Relaxed structures: Fm-3m Ag(100) on P6/mmm HfB2(10-11)

5 cells of Ag(100) on 3 of HfB2(10-11), with [031] along [1-10-1]; the film is strained by +2.9% and −3.4% in the plane and +0.5% along its normal. The learned potential PET-MAD placed the film on the substrate, for up to three pairs of terminations. DFT then relaxed up to 6 Å on each side of the interface, with the rest of the substrate held and the rest of the film rigid, and the same atoms of each slab alone.

The interface (Ag30B36Hf18), relaxed in r2SCAN+rVV10:
84
Lattice="-4.6992 -4.4089 0 4.6992 -4.4089 0 0 0 38.4" pbc="T T F"
B 0.002 -6.543 7.478
B -1.565 -2.134 7.478
B 1.568 -2.134 7.478
Hf -3.132 -3.984 7.736
Hf 0.001 -3.984 7.736
Hf 3.134 -3.984 7.736
B -1.565 -5.916 7.959
B 1.568 -5.916 7.959
B 0.002 -1.507 7.959
B -1.566 -4.773 9.489
B 1.566 -4.773 9.489
B 0 -0.364 9.489
Hf -0.001 -6.69 9.875
Hf -1.567 -2.281 9.875
Hf 1.566 -2.281 9.875
B -3.134 -4.196 10.174
B -0.001 -4.196 10.174
B 3.132 -4.196 10.174
B -3.132 -3.082 11.624
B 0 -3.082 11.624
B 3.133 -3.082 11.624
Hf -1.566 -5.002 11.975
Hf 1.566 -5.002 11.975
Hf 0 -0.593 11.975
B 0 -6.935 12.324
B -1.566 -2.526 12.324
B 1.566 -2.526 12.324
B -3.133 -5.822 13.75
B 0 -5.822 13.75
B 3.133 -5.822 13.75
Hf -3.135 -3.337 14.11
Hf 0 -3.34 14.107
Hf 3.134 -3.338 14.111
B -1.565 -5.26 14.455
B 1.567 -5.259 14.457
B 0 -0.85 14.456
B 0.002 -8.562 15.912
B -1.567 -4.151 15.906
B 1.567 -4.151 15.91
Hf -0.001 -6.069 16.247
Hf -1.57 -1.661 16.235
Hf 1.563 -1.66 16.225
B -3.135 -3.578 16.614
B 0 -3.584 16.608
B 3.141 -3.583 16.617
B -1.559 -6.862 18.076
B 1.569 -6.879 18.104
B -0.001 -2.46 18.06
Hf -1.562 -4.394 18.343
Hf -4.695 -4.406 18.361
Hf 1.576 -4.369 18.362
B 1.572 -1.879 18.614
B 0.009 -6.281 18.713
B -1.567 -1.888 18.656
Ag -1.109 -7.263 20.635
Ag 0.885 -1.995 20.749
Ag 2.861 -5.525 20.783
Ag -0.018 -4.71 20.789
Ag -2.985 -3.695 20.773
Ag 0.866 -6.402 22.84
Ag -1.958 -5.509 22.795
Ag 1.819 -3.751 22.781
Ag -0.997 -2.894 22.786
Ag -0.083 -0.199 22.806
Ag 2.752 -5.516 24.839
Ag 0.859 -1.984 24.834
Ag -1.026 -7.269 24.852
Ag -0.066 -4.632 24.855
Ag -2.883 -3.756 24.857
Ag 0.866 -6.394 26.883
Ag -1.953 -5.513 26.883
Ag 1.806 -3.749 26.883
Ag -1.013 -2.867 26.883
Ag -0.074 -0.222 26.883
Ag -1.018 -7.281 28.939
Ag 2.742 -5.517 28.939
Ag -0.078 -4.636 28.939
Ag -2.897 -3.754 28.939
Ag 0.862 -1.99 28.939
Ag 0.861 -6.397 30.955
Ag -1.958 -5.516 30.955
Ag 1.801 -3.752 30.955
Ag -1.019 -2.87 30.955
Ag -0.079 -0.225 30.955

The strained slab of Fm-3m Ag(100) alone (Ag30), relaxed in r2SCAN+rVV10:
30
Lattice="-4.6992 -4.4089 0 4.6992 -4.4089 0 0 0 24" pbc="T T F"
Ag -1.019 -7.267 6.902
Ag 2.741 -5.503 6.902
Ag -0.079 -4.622 6.902
Ag -2.898 -3.74 6.902
Ag 0.861 -1.976 6.902
Ag 0.862 -6.387 8.919
Ag -1.957 -5.505 8.919
Ag 1.802 -3.741 8.919
Ag -1.018 -2.859 8.919
Ag -0.078 -0.214 8.919
Ag -1.017 -7.268 10.974
Ag 2.743 -5.505 10.974
Ag -0.077 -4.623 10.974
Ag -2.896 -3.741 10.974
Ag 0.863 -1.978 10.974
Ag 0.864 -6.386 13.026
Ag -1.955 -5.504 13.026
Ag 1.804 -3.741 13.026
Ag -1.015 -2.859 13.026
Ag -0.076 -0.213 13.026
Ag -1.02 -7.272 15.082
Ag 2.74 -5.509 15.082
Ag -0.08 -4.627 15.082
Ag -2.899 -3.745 15.082
Ag 0.86 -1.982 15.082
Ag 0.859 -6.389 17.099
Ag -1.96 -5.507 17.099
Ag 1.799 -3.744 17.099
Ag -1.02 -2.862 17.099
Ag -0.081 -0.216 17.099
